Relaxed structures: I41/amd TiO2(112) on Pm-3m TlBr(110)

3 cells of TiO2(112) on 4 of TlBr(110), with [11-1] along [1-10]; the film is strained by +2.4% and −1.6% in the plane and −0.2% along its normal. The learned potential PET-MAD placed the film on the substrate, for up to three pairs of terminations. DFT then relaxed up to 6 Å on each side of the interface, with the rest of the substrate held and the rest of the film rigid, and the same atoms of each slab alone.

The interface (28 Br, 96 O, 48 Ti and 28 Tl atoms), relaxed in r2SCAN+rVV10:
200
Lattice="0 5.5893 0 -15.8091 0 0 0 0 51.2" pbc="T T F"
Br -13.85 2.802 6.75
Br -9.898 2.802 6.75
Br -5.946 2.802 6.75
Br -1.994 2.802 6.75
Tl -11.873 5.584 6.744
Tl -7.921 5.584 6.744
Tl -3.969 5.584 6.744
Tl -0.016 5.584 6.744
Br -13.843 0.004 9.487
Br -9.891 0.004 9.487
Br -5.939 0.004 9.487
Br -1.987 0.004 9.487
Tl -11.862 2.798 9.495
Tl -7.91 2.798 9.495
Tl -3.958 2.798 9.495
Tl -0.005 2.798 9.495
Tl -11.857 0 12.367
Tl -7.904 0 12.367
Tl -3.952 0 12.367
Tl 0 0 12.367
Br -13.833 2.795 12.367
Br -9.881 2.795 12.367
Br -5.928 2.795 12.367
Br -1.976 2.795 12.367
Br -13.833 0 15.162
Br -9.881 0 15.162
Br -5.928 0 15.162
Br -1.976 0 15.162
Tl -11.857 2.795 15.162
Tl -7.904 2.795 15.162
Tl -3.952 2.795 15.162
Tl 0 2.795 15.162
Tl -11.857 0 17.956
Tl -7.904 0 17.956
Tl -3.952 0 17.956
Tl 0 0 17.956
Br -13.833 2.795 17.956
Br -9.881 2.795 17.956
Br -5.928 2.795 17.956
Br -1.976 2.795 17.956
Br -9.874 0.026 20.734
Tl -15.772 2.829 20.723
Tl -3.901 2.811 20.684
Br -1.957 5.571 20.717
Br -13.84 0.04 20.799
Tl -8.05 2.844 20.78
Tl -11.905 2.757 20.857
Br -5.895 0.022 21.122
Br -2.027 2.708 23.291
Br -13.958 2.902 23.42
Tl -15.759 0.082 23.495
Br -9.908 2.85 23.515
Tl -3.689 0.016 23.64
Tl -7.997 0.131 23.745
Tl -11.915 5.351 23.757
Br -5.719 2.097 25.12
O -7.61 4.213 26.147
O -13.498 1.257 26.25
O -2.885 1.25 26.253
O -12.377 4.14 26.321
O -1.836 4.14 26.344
O -8.62 1.401 26.386
Ti -7.377 2.589 27.065
Ti -12.536 2.57 27.257
Ti -2.01 2.583 27.267
Ti -13.467 5.36 27.304
Ti -8.345 5.413 27.332
Ti -2.921 5.357 27.315
O -7.056 0.696 28.177
O -13.738 3.413 28.242
O -3.222 3.415 28.249
O -8.388 3.508 28.344
O -1.849 0.647 28.394
O -12.404 0.671 28.368
O -11.029 2.712 28.491
O -0.501 2.714 28.511
O -5.83 2.784 28.516
O -15.044 5.505 28.484
O -9.845 5.513 28.52
O -4.5 5.532 28.488
Ti -5.745 1.091 29.507
Ti -15.091 3.839 29.542
Ti -9.786 3.81 29.525
Ti -4.607 3.846 29.523
Ti -11.001 1.031 29.608
Ti -0.441 1.034 29.581
O -14.971 2.07 30.488
O -9.728 2.069 30.505
O -4.454 2.075 30.477
O -11.089 4.871 30.521
O -5.84 4.891 30.485
O -0.531 4.858 30.506
O -7.094 1.364 30.899
O -13.737 4.154 30.901
O -8.494 4.16 30.95
O -3.197 4.155 30.917
O -12.337 1.374 30.952
O -1.768 1.368 30.956
Ti -13.684 2.407 31.87
Ti -8.414 2.407 31.87
Ti -3.145 2.407 31.87
Ti -12.411 5.2 31.867
Ti -7.141 5.2 31.867
Ti -1.871 5.2 31.867
O -13.728 0.65 32.822
O -8.458 0.65 32.822
O -3.189 0.65 32.822
O -12.366 3.445 32.824
O -7.096 3.445 32.824
O -1.827 3.445 32.824
O -15.004 2.71 33.24
O -9.734 2.71 33.24
O -4.464 2.71 33.24
O -11.092 5.506 33.242
O -5.822 5.506 33.242
O -0.552 5.506 33.242
Ti -15.046 0.954 34.195
Ti -9.776 0.954 34.195
Ti -4.506 0.954 34.195
Ti -11.049 3.75 34.198
Ti -5.779 3.75 34.198
Ti -0.51 3.75 34.198
O -11.093 1.993 35.149
O -5.824 1.993 35.149
O -0.554 1.993 35.149
O -15.001 4.789 35.151
O -9.731 4.789 35.151
O -4.461 4.789 35.151
O -13.727 1.26 35.57
O -8.457 1.26 35.57
O -3.187 1.26 35.57
O -12.369 4.053 35.568
O -7.099 4.053 35.568
O -1.83 4.053 35.568
Ti -12.411 2.298 36.522
Ti -7.141 2.298 36.522
Ti -1.871 2.298 36.522
Ti -13.684 5.094 36.525
Ti -8.414 5.094 36.525
Ti -3.145 5.094 36.525
O -12.366 0.543 37.479
O -7.096 0.543 37.479
O -1.827 0.543 37.479
O -13.728 3.337 37.477
O -8.458 3.337 37.477
O -3.189 3.337 37.477
O -11.092 2.603 37.898
O -5.822 2.603 37.898
O -0.552 2.603 37.898
O -15.004 5.397 37.896
O -9.734 5.397 37.896
O -4.464 5.397 37.896
Ti -15.046 3.641 38.85
Ti -9.776 3.641 38.85
Ti -4.506 3.641 38.85
Ti -11.049 0.848 38.853
Ti -5.779 0.848 38.853
Ti -0.51 0.848 38.853
O -14.981 1.904 39.798
O -9.711 1.904 39.798
O -4.442 1.904 39.798
O -11.112 4.699 39.796
O -5.842 4.699 39.796
O -0.573 4.699 39.796
O -12.354 1.189 40.209
O -7.084 1.189 40.209
O -1.814 1.189 40.209
O -13.74 3.983 40.209
O -8.47 3.983 40.209
O -3.2 3.983 40.209
Ti -13.601 2.222 41.156
Ti -8.331 2.222 41.156
Ti -3.062 2.222 41.156
Ti -12.495 5.016 41.156
Ti -7.225 5.016 41.156
Ti -1.955 5.016 41.156
O -13.758 0.519 42.143
O -8.488 0.519 42.143
O -3.219 0.519 42.143
O -12.334 3.315 42.144
O -7.064 3.315 42.144
O -1.795 3.315 42.144
O -14.904 2.656 42.481
O -9.634 2.656 42.481
O -4.364 2.656 42.481
O -11.187 5.451 42.478
O -5.917 5.451 42.478
O -0.647 5.451 42.478
Ti -15.266 0.743 43.444
Ti -9.996 0.743 43.444
Ti -4.726 0.743 43.444
Ti -10.83 3.539 43.443
Ti -5.56 3.539 43.443
Ti -0.29 3.539 43.443
O -11.019 2.012 44.411
O -5.749 2.012 44.411
O -0.479 2.012 44.411
O -15.08 4.808 44.415
O -9.81 4.808 44.415
O -4.54 4.808 44.415

The strained slab of I41/amd TiO2(112) alone (96 O and 48 Ti atoms), relaxed in r2SCAN+rVV10:
144
Lattice="0 5.5893 0 -15.8091 0 0 0 0 32" pbc="T T F"
O -13.643 1.301 6.943
O -8.372 1.301 6.942
O -3.103 1.301 6.942
O -12.465 4.095 6.941
O -7.195 4.096 6.942
O -1.926 4.096 6.941
Ti -12.618 2.565 7.901
Ti -7.347 2.565 7.901
Ti -2.078 2.565 7.901
Ti -13.489 5.359 7.902
Ti -8.219 5.36 7.902
Ti -2.949 5.36 7.902
O -12.311 0.633 8.899
O -7.042 0.633 8.9
O -1.772 0.633 8.9
O -13.793 3.428 8.901
O -8.524 3.428 8.9
O -3.254 3.428 8.901
O -11.104 2.763 9.185
O -5.833 2.763 9.185
O -0.564 2.763 9.185
O -15.002 5.557 9.186
O -9.733 5.557 9.185
O -4.463 5.557 9.186
Ti -10.989 1.079 10.197
Ti -5.72 1.078 10.197
Ti -0.45 1.079 10.197
Ti -15.117 3.873 10.195
Ti -9.847 3.873 10.195
Ti -4.577 3.873 10.195
O -15.003 2.104 11.148
O -9.733 2.103 11.148
O -4.463 2.103 11.148
O -11.103 4.898 11.148
O -5.833 4.898 11.148
O -0.563 4.898 11.148
O -12.355 1.388 11.558
O -7.085 1.388 11.558
O -1.815 1.388 11.558
O -13.751 4.183 11.558
O -8.481 4.183 11.558
O -3.211 4.183 11.558
Ti -13.69 2.439 12.509
Ti -8.42 2.439 12.509
Ti -3.151 2.439 12.509
Ti -12.417 5.232 12.506
Ti -7.147 5.232 12.506
Ti -1.877 5.232 12.506
O -13.734 0.682 13.461
O -8.464 0.682 13.461
O -3.195 0.682 13.461
O -12.372 3.478 13.463
O -7.102 3.478 13.463
O -1.832 3.478 13.463
O -15.01 2.742 13.879
O -9.74 2.742 13.879
O -4.47 2.742 13.879
O -11.098 5.538 13.881
O -5.828 5.538 13.881
O -0.558 5.538 13.881
Ti -15.052 0.987 14.834
Ti -9.782 0.987 14.834
Ti -4.512 0.987 14.834
Ti -11.055 3.783 14.837
Ti -5.785 3.783 14.837
Ti -0.516 3.783 14.837
O -11.099 2.026 15.788
O -5.83 2.026 15.788
O -0.56 2.026 15.788
O -15.007 4.821 15.79
O -9.737 4.821 15.79
O -4.467 4.821 15.79
O -13.732 1.292 16.209
O -8.463 1.292 16.209
O -3.193 1.292 16.209
O -12.375 4.086 16.207
O -7.105 4.086 16.207
O -1.835 4.086 16.207
Ti -12.417 2.33 17.161
Ti -7.147 2.33 17.161
Ti -1.877 2.33 17.161
Ti -13.69 5.126 17.164
Ti -8.42 5.126 17.164
Ti -3.151 5.126 17.164
O -12.372 0.575 18.118
O -7.102 0.575 18.118
O -1.832 0.575 18.118
O -13.734 3.369 18.116
O -8.464 3.369 18.116
O -3.195 3.369 18.116
O -11.098 2.636 18.536
O -5.828 2.636 18.536
O -0.558 2.636 18.536
O -15.01 5.429 18.534
O -9.74 5.429 18.534
O -4.47 5.429 18.534
Ti -11.055 0.881 19.492
Ti -5.785 0.881 19.492
Ti -0.516 0.881 19.492
Ti -15.052 3.674 19.489
Ti -9.782 3.674 19.489
Ti -4.512 3.674 19.489
O -14.987 1.936 20.436
O -9.717 1.936 20.436
O -4.448 1.936 20.436
O -11.118 4.731 20.434
O -5.848 4.731 20.434
O -0.579 4.731 20.434
O -12.36 1.222 20.848
O -7.09 1.222 20.848
O -1.82 1.222 20.848
O -13.746 4.015 20.848
O -8.476 4.015 20.848
O -3.206 4.015 20.848
Ti -13.607 2.255 21.794
Ti -8.337 2.255 21.794
Ti -3.067 2.255 21.794
Ti -12.5 5.049 21.795
Ti -7.231 5.049 21.795
Ti -1.961 5.049 21.795
O -13.764 0.552 22.781
O -8.494 0.552 22.781
O -3.224 0.552 22.781
O -12.34 3.347 22.783
O -7.07 3.347 22.783
O -1.8 3.347 22.783
O -14.909 2.688 23.12
O -9.64 2.688 23.12
O -4.37 2.688 23.12
O -11.193 5.483 23.117
O -5.923 5.483 23.117
O -0.653 5.483 23.117
Ti -15.272 0.776 24.082
Ti -10.002 0.776 24.082
Ti -4.732 0.776 24.082
Ti -10.836 3.571 24.081
Ti -5.566 3.571 24.081
Ti -0.296 3.571 24.081
O -11.024 2.045 25.05
O -5.755 2.045 25.05
O -0.485 2.045 25.05
O -15.085 4.841 25.053
O -9.816 4.841 25.053
O -4.546 4.841 25.053
